Relaxed crystal structures

Rb2CoI4 (I-42m), relaxed in r2SCAN+U+rVV10:
{"group": "I-42m", "cell": {"a": 8.516, "c": 7.997}, "sites": [["Co", "2a", 0, 0, 0], ["Rb", "4c", 0, 0.5, 0], ["I", "8i", 0.169, 0.169, 0.2096]]}

CoThI6 (R-3), relaxed in r2SCAN+U+rVV10:
{"group": "R-3", "cell": {"a": 7.276, "c": 20.158}, "sites": [["Co", "3a", 0, 0, 0], ["Th", "3b", 0, 0, 0.5], ["I", "18f", 0.3248, 0.3168, 0.0792]]}

CoThI6 (P-1), relaxed in r2SCAN+U+rVV10:
{"group": "P-1", "cell": {"a": 7.142, "b": 7.813, "c": 7.82, "alpha": 110.37, "beta": 108.12, "gamma": 107.74}, "sites": [["Co", "1a", 0, 0, 0], ["Th", "1d", 0.5, 0, 0], ["I", "2i", 0.0405, 0.6383, 0.8113], ["I", "2i", 0.2301, 0.1895, 0.8228], ["I", "2i", 0.4074, 0.1761, 0.3624]]}

K2CoI4 (P21), relaxed in r2SCAN+U+rVV10:
{"group": "P2_1", "cell": {"a": 7.768, "b": 8.075, "c": 9.328, "beta": 107.75}, "sites": [["K", "2a", 0.2265, 0.25, 0.5558], ["K", "2a", 0.2562, 0.2459, 0.0651], ["Co", "2a", 0.7802, 0.2928, 0.6986], ["I", "2a", 0.5937, 0.3232, 0.415], ["I", "2a", 0.5863, 0.3172, 0.8825], ["I", "2a", 0.971, 0.0216, 0.7489], ["I", "2a", 0.0278, 0.5251, 0.7644]]}

CoThI6 (C2), relaxed in r2SCAN+U+rVV10:
{"group": "C2", "cell": {"a": 7.296, "b": 12.734, "c": 7.338, "beta": 109.2}, "sites": [["Co", "2a", 0, 0.1667, 0], ["Th", "2a", 0, 0.835, 0], ["I", "4c", 0.2388, 0.0118, 0.2512], ["I", "4c", 0.233, 0.3244, 0.247], ["I", "4c", 0.7683, 0.1645, 0.2429]]}
